Relaxed point defects in ScHf6Pt7Ge7 (R3)

Each is one defect in a periodic cell, named by the atoms that it adds and removes. Nearby atoms may have rearranged, and its site needn't be the most stable one. Unless it was free, the lattice is the bulk crystal's, which may come from another functional.

One Hf vacancy (Ge21Hf17Pt21Sc3), relaxed in r2SCAN:
62
Lattice="11.4908 0 0 -17.2362 -9.9513 0 -17.2362 -9.9513 -10.639" pbc="T T T"
Sc -22.944 -19.868 -10.606
Hf -26.307 -17.021 -10.625
Hf -22.144 -15.695 -10.628
Hf -18.036 -14.237 -10.599
Hf -13.887 -12.74 -10.63
Hf -9.865 -11.355 -10.604
Ge -23.8 -17.538 -8.865
Ge -18.859 -11.819 -8.858
Ge -14.795 -10.437 -8.869
Ge -10.636 -8.983 -8.852
Ge -19.68 -16.076 -8.85
Ge -15.578 -14.67 -8.845
Ge -22.956 -13.277 -8.846
Pt -13.142 -8.545 -8.167
Pt -26.225 -17.054 -7.983
Pt -22.15 -15.626 -7.975
Pt -18.051 -14.174 -7.965
Pt -13.938 -12.786 -7.977
Pt -9.83 -11.369 -7.959
Pt -5.737 -9.945 -7.935
Hf -12.301 -10.875 -7.15
Hf -4.079 -8.047 -7.153
Sc -17.228 -16.58 -7.146
Hf -24.612 -15.155 -7.083
Hf -20.503 -13.735 -7.054
Hf -16.398 -12.311 -7.058
Hf -8.197 -9.468 -7.06
Ge -13.107 -8.498 -5.355
Ge -18.023 -14.217 -5.311
Ge -13.924 -12.776 -5.309
Ge -9.846 -11.375 -5.295
Ge -5.731 -9.935 -5.298
Ge -9.037 -7.101 -5.326
Ge -4.912 -5.668 -5.308
Pt -12.313 -10.835 -4.479
Pt -4.066 -8.049 -4.472
Pt -20.468 -13.755 -4.394
Pt -16.388 -12.289 -4.382
Pt -8.209 -9.464 -4.384
Pt -11.492 -6.64 -4.43
Pt -7.391 -5.221 -4.44
Sc -11.486 -13.26 -3.556
Hf -6.547 -7.561 -3.553
Hf 1.664 -4.73 -3.551
Hf -18.865 -11.837 -3.532
Hf -14.73 -10.385 -3.522
Hf -10.684 -8.987 -3.526
Hf -2.442 -6.182 -3.525
Ge -12.266 -10.911 -1.799
Ge -4.112 -8.054 -1.776
Ge 0.018 -6.61 -1.772
Ge -7.367 -5.183 -1.778
Ge -3.284 -3.789 -1.768
Ge -8.186 -9.474 -1.743
Ge 0.823 -2.338 -1.745
Pt -6.611 -7.567 -0.895
Pt 1.664 -4.672 -0.883
Pt -5.691 -3.34 -0.854
Pt -1.651 -1.914 -0.878
Pt -14.633 -10.317 -0.845
Pt -10.774 -8.974 -0.836
Pt -2.409 -6.268 -0.832
